Relaxed structures from a DFT study of MoO2Cl2 adsorbed on 4H-SiC(0001), with one OH on each top Si atom

They can include metastable forms and reference structures, such as a clean host or a free molecule. Learned potentials proposed many of the starting structures, and made any amorphous part.

A slab (C48Cl2H24MoO14Si48), relaxed in r2SCAN+rVV10 with the first 36 atoms held:
137
Lattice="10.6518 0 0 -5.3259 9.2248 0 0 0 32" pbc="T T F"
H 0 0 5
H 5.326 0 5
H 2.663 1.538 5
H 7.989 1.538 5
H 0 3.075 5
H 5.326 3.075 5
H -2.663 4.613 5
H 2.663 4.613 5
H 0 6.15 5
H 5.326 6.15 5
H -2.663 7.688 5
H 2.663 7.688 5
C 0 0 6.098
C 5.326 0 6.098
C 2.663 1.537 6.098
C 7.989 1.537 6.098
C 0 3.075 6.098
C 5.326 3.075 6.098
C -2.663 4.612 6.098
C 2.663 4.612 6.098
C 0 6.15 6.098
C 5.326 6.15 6.098
C -2.663 7.687 6.098
C 2.663 7.687 6.098
Si 3.551 0 6.729
Si 8.877 0 6.729
Si 0.888 1.537 6.729
Si 6.213 1.537 6.729
Si -1.775 3.075 6.729
Si 3.551 3.075 6.729
Si 0.888 4.612 6.729
Si 6.213 4.612 6.729
Si -1.775 6.15 6.729
Si 3.551 6.15 6.729
Si -4.438 7.687 6.729
Si 0.888 7.687 6.729
C 3.551 0.001 8.617
C 8.877 0.001 8.617
C 0.888 1.536 8.617
C 6.214 1.536 8.617
C -1.775 3.076 8.617
C 3.551 3.076 8.617
C 0.888 4.611 8.617
C 6.214 4.611 8.617
C -1.775 6.151 8.617
C 3.551 6.151 8.617
C -4.438 7.686 8.617
C 0.888 7.686 8.617
Si 2.663 1.539 9.246
Si 7.989 1.539 9.245
Si 0 3.073 9.245
Si 5.326 3.073 9.246
Si -2.663 4.614 9.246
Si 2.663 4.614 9.246
Si 0 6.148 9.246
Si 5.326 6.148 9.246
Si -2.663 7.688 9.247
Si 2.663 7.689 9.246
Si -5.326 9.223 9.246
Si 0 9.223 9.246
C 2.663 1.542 11.129
C 7.989 1.542 11.128
C 0.001 3.07 11.128
C 5.326 3.07 11.129
C -2.663 4.617 11.13
C 2.663 4.617 11.129
C 0.001 6.146 11.129
C 5.327 6.145 11.129
C -2.663 7.691 11.131
C 2.663 7.692 11.129
C 0 9.22 11.129
C 5.326 9.22 11.129
Si 1.776 0.006 11.764
Si 7.101 0.006 11.764
Si 4.438 1.531 11.764
Si 9.764 1.532 11.763
Si 1.776 3.081 11.764
Si 7.101 3.081 11.763
Si -0.886 4.606 11.763
Si 4.439 4.606 11.764
Si -3.551 6.156 11.767
Si 1.776 6.156 11.764
Si -0.887 7.681 11.765
Si 4.439 7.681 11.764
C 1.781 0.017 13.656
C 7.107 0.016 13.655
C 4.444 1.52 13.656
C 9.769 1.522 13.653
C 1.781 3.091 13.655
C 7.107 3.091 13.654
C -0.88 4.596 13.654
C 4.445 4.596 13.655
C -3.546 6.165 13.663
C 1.781 6.167 13.656
C -0.883 7.67 13.657
C 4.444 7.67 13.654
Si 2.675 1.557 14.266
Si 8.001 1.556 14.264
Si 0.013 3.055 14.264
Si 5.339 3.055 14.263
Si -2.647 4.629 14.261
Si 2.675 4.631 14.263
Si 0.013 6.13 14.266
Si 5.336 6.131 14.27
Si -2.651 7.707 14.267
Si 2.676 7.707 14.264
Si -5.315 9.207 14.26
Si 0.012 9.205 14.266
O 2.774 1.632 15.915
O 8.103 1.629 15.913
O 0.117 2.978 15.912
O 5.449 2.979 15.911
O -2.525 4.694 15.908
O 2.796 4.7 15.909
O 0.118 6.058 15.913
O 5.403 6.051 15.925
O -2.549 7.783 15.916
O 2.788 7.779 15.911
O -5.216 9.136 15.907
O 0.115 9.129 15.914
H 1.977 2.007 16.322
H 7.297 1.98 16.324
H -0.682 2.616 16.325
H 4.646 2.633 16.331
H 7.318 4.991 16.349
H -0.676 5.686 16.328
H 4.57 5.706 16.296
H 1.986 8.118 16.337
H -3.34 8.164 16.329
H -0.682 8.761 16.326
H 4.637 8.774 16.321
H 2.024 5.085 16.35
O 3.861 6.012 18.482
Cl 6.654 4.404 18.86
Cl -4.371 8.141 18.911
Mo 5.311 6.151 19.317
O 4.918 6.092 20.942

A slab (C48Cl2H24MoO14Si48), relaxed in r2SCAN+rVV10 with the first 36 atoms held:
137
Lattice="10.6518 0 0 -5.3259 9.2248 0 0 0 32" pbc="T T F"
H 0 0 5
H 5.326 0 5
H 2.663 1.538 5
H 7.989 1.538 5
H 0 3.075 5
H 5.326 3.075 5
H -2.663 4.613 5
H 2.663 4.613 5
H 0 6.15 5
H 5.326 6.15 5
H -2.663 7.688 5
H 2.663 7.688 5
C 0 0 6.098
C 5.326 0 6.098
C 2.663 1.537 6.098
C 7.989 1.537 6.098
C 0 3.075 6.098
C 5.326 3.075 6.098
C -2.663 4.612 6.098
C 2.663 4.612 6.098
C 0 6.15 6.098
C 5.326 6.15 6.098
C -2.663 7.687 6.098
C 2.663 7.687 6.098
Si 3.551 0 6.729
Si 8.877 0 6.729
Si 0.888 1.537 6.729
Si 6.213 1.537 6.729
Si -1.775 3.075 6.729
Si 3.551 3.075 6.729
Si 0.888 4.612 6.729
Si 6.213 4.612 6.729
Si -1.775 6.15 6.729
Si 3.551 6.15 6.729
Si -4.438 7.687 6.729
Si 0.888 7.687 6.729
C 3.551 0.001 8.617
C 8.877 0.001 8.617
C 0.888 1.536 8.617
C 6.214 1.537 8.616
C -1.775 3.076 8.617
C 3.551 3.075 8.617
C 0.888 4.611 8.616
C 6.213 4.611 8.617
C -1.775 6.152 8.617
C 3.551 6.151 8.617
C -4.438 7.686 8.617
C 0.888 7.686 8.616
Si 2.663 1.538 9.248
Si 7.989 1.539 9.245
Si 0 3.074 9.246
Si 5.326 3.073 9.246
Si -2.663 4.614 9.246
Si 2.663 4.613 9.246
Si 0 6.148 9.245
Si 5.326 6.148 9.247
Si -2.663 7.689 9.247
Si 2.664 7.689 9.246
Si -5.325 9.223 9.247
Si 0.001 9.223 9.245
C 2.663 1.54 11.133
C 7.989 1.542 11.127
C 0.001 3.071 11.129
C 5.326 3.071 11.129
C -2.663 4.617 11.129
C 2.664 4.616 11.129
C 0 6.145 11.127
C 5.327 6.145 11.13
C -2.663 7.692 11.132
C 2.664 7.691 11.129
C 0.001 9.221 11.127
C 5.327 9.22 11.131
Si 1.774 0.005 11.772
Si 7.102 0.007 11.761
Si 4.439 1.531 11.764
Si 9.764 1.532 11.763
Si 1.776 3.081 11.765
Si 7.101 3.081 11.763
Si -0.888 4.607 11.763
Si 4.439 4.606 11.765
Si -3.55 6.156 11.766
Si 1.776 6.155 11.761
Si -0.886 7.682 11.762
Si 4.439 7.681 11.765
C -0.879 7.672 13.649
C 1.779 0.014 13.672
C 7.108 0.017 13.652
C 4.445 1.52 13.655
C 9.769 1.523 13.652
C 1.782 3.091 13.657
C 7.106 3.091 13.654
C -0.883 4.598 13.654
C 4.444 4.596 13.658
C -3.545 6.166 13.658
C 1.781 6.164 13.651
C 4.444 7.671 13.657
Si 2.678 1.556 14.268
Si 8.001 1.557 14.263
Si 0.011 3.058 14.26
Si 5.339 3.054 14.264
Si -2.651 4.63 14.266
Si 2.675 4.631 14.266
Si 0.013 6.131 14.261
Si 5.339 6.131 14.266
Si -2.645 7.702 14.27
Si 2.673 7.704 14.256
Si 0.014 9.204 14.262
Si 5.333 9.209 14.274
O 2.793 1.636 15.915
O 8.097 1.632 15.912
O 0.108 2.984 15.908
O 5.443 2.977 15.913
O -2.549 4.692 15.915
O 2.771 4.709 15.915
O 0.129 6.055 15.909
O 5.447 6.062 15.915
O -2.467 7.742 15.907
O 2.77 7.776 15.906
O 0.119 9.124 15.911
O 5.365 9.141 15.929
H 2.01 2.021 16.337
H 7.298 2.004 16.317
H -0.696 2.628 16.317
H 4.647 2.601 16.322
H 7.302 5.044 16.332
H 1.972 5.084 16.318
H -0.68 5.724 16.33
H 4.649 5.705 16.334
H 1.97 8.147 16.313
H -0.675 8.738 16.315
H 4.548 8.738 16.272
H -3.243 7.934 16.453
O -3.798 8.097 18.423
Cl 3.732 8.927 18.848
Cl 1.289 2.099 18.859
Mo -4.729 9.221 19.256
O -4.478 8.912 20.881

A slab (C48Cl2H24MoO14Si48), relaxed in r2SCAN+rVV10 with the first 36 atoms held:
137
Lattice="10.6518 0 0 -5.3259 9.2248 0 0 0 32" pbc="T T F"
H 0 0 5
H 5.326 0 5
H 2.663 1.538 5
H 7.989 1.538 5
H 0 3.075 5
H 5.326 3.075 5
H -2.663 4.613 5
H 2.663 4.613 5
H 0 6.15 5
H 5.326 6.15 5
H -2.663 7.688 5
H 2.663 7.688 5
C 0 0 6.098
C 5.326 0 6.098
C 2.663 1.537 6.098
C 7.989 1.537 6.098
C 0 3.075 6.098
C 5.326 3.075 6.098
C -2.663 4.612 6.098
C 2.663 4.612 6.098
C 0 6.15 6.098
C 5.326 6.15 6.098
C -2.663 7.687 6.098
C 2.663 7.687 6.098
Si 3.551 0 6.729
Si 8.877 0 6.729
Si 0.888 1.537 6.729
Si 6.213 1.537 6.729
Si -1.775 3.075 6.729
Si 3.551 3.075 6.729
Si 0.888 4.612 6.729
Si 6.213 4.612 6.729
Si -1.775 6.15 6.729
Si 3.551 6.15 6.729
Si -4.438 7.687 6.729
Si 0.888 7.687 6.729
C 3.551 0.001 8.617
C 8.877 0.001 8.617
C 0.888 1.536 8.617
C 6.213 1.536 8.617
C -1.775 3.076 8.617
C 3.551 3.076 8.617
C 0.888 4.611 8.617
C 6.214 4.611 8.617
C -1.775 6.151 8.617
C 3.551 6.151 8.617
C -4.438 7.686 8.617
C 0.888 7.686 8.617
Si 2.663 1.539 9.246
Si 7.989 1.539 9.246
Si 0 3.073 9.246
Si 5.326 3.074 9.246
Si -2.663 4.614 9.246
Si 2.663 4.614 9.246
Si 0 6.148 9.246
Si 5.326 6.148 9.247
Si -2.663 7.689 9.246
Si 2.663 7.689 9.246
Si -5.326 9.223 9.246
Si 0 9.223 9.246
C 2.663 1.542 11.13
C 7.989 1.542 11.129
C 0 3.071 11.129
C 5.326 3.071 11.129
C -2.663 4.617 11.129
C 2.663 4.617 11.13
C 0.001 6.145 11.13
C 5.326 6.145 11.13
C -2.663 7.692 11.13
C 2.664 7.692 11.13
C 0 9.22 11.128
C 5.326 9.22 11.129
Si 1.776 0.006 11.764
Si 7.101 0.006 11.763
Si 4.439 1.531 11.763
Si 9.764 1.531 11.763
Si 1.775 3.082 11.764
Si 7.101 3.082 11.764
Si -0.887 4.606 11.765
Si 4.438 4.606 11.765
Si -3.55 6.156 11.765
Si 1.776 6.157 11.765
Si -0.887 7.681 11.764
Si 4.439 7.681 11.765
C 1.781 0.017 13.657
C 7.106 0.017 13.654
C 4.445 1.52 13.654
C 9.769 1.521 13.653
C 1.78 3.092 13.656
C 7.106 3.093 13.655
C -0.882 4.595 13.657
C 4.443 4.596 13.658
C -3.545 6.167 13.657
C 1.781 6.168 13.657
C -0.882 7.67 13.655
C 4.444 7.671 13.658
Si 2.676 1.557 14.261
Si 8 1.557 14.262
Si 0.01 3.054 14.266
Si 5.338 3.055 14.266
Si -2.651 4.631 14.266
Si 2.674 4.632 14.265
Si 0.012 6.13 14.266
Si 5.339 6.131 14.267
Si -2.65 7.706 14.264
Si 2.675 7.708 14.266
Si -5.314 9.208 14.264
Si 0.013 9.205 14.264
O 2.775 1.642 15.91
O 8.113 1.624 15.906
O 0.113 2.977 15.915
O 5.438 2.978 15.914
O -2.547 4.706 15.914
O 2.768 4.704 15.916
O 0.115 6.051 15.915
O 5.446 6.056 15.916
O -2.538 7.782 15.912
O 2.779 7.784 15.915
O -5.217 9.14 15.914
O 0.113 9.129 15.913
H 7.327 1.986 16.343
H 2.018 2.108 16.3
H -0.672 2.59 16.336
H 4.645 2.595 16.321
H 1.971 5.084 16.32
H 7.304 5.065 16.328
H -0.681 5.678 16.324
H 4.647 5.697 16.332
H -3.337 8.13 16.337
H 1.986 8.161 16.327
H -0.681 8.749 16.322
H 4.623 8.8 16.324
O 9.741 1.438 18.49
Cl 1.975 2.835 18.908
Cl -3.993 8.362 18.96
Mo 0.504 1.192 19.358
O 0.086 1.283 20.976
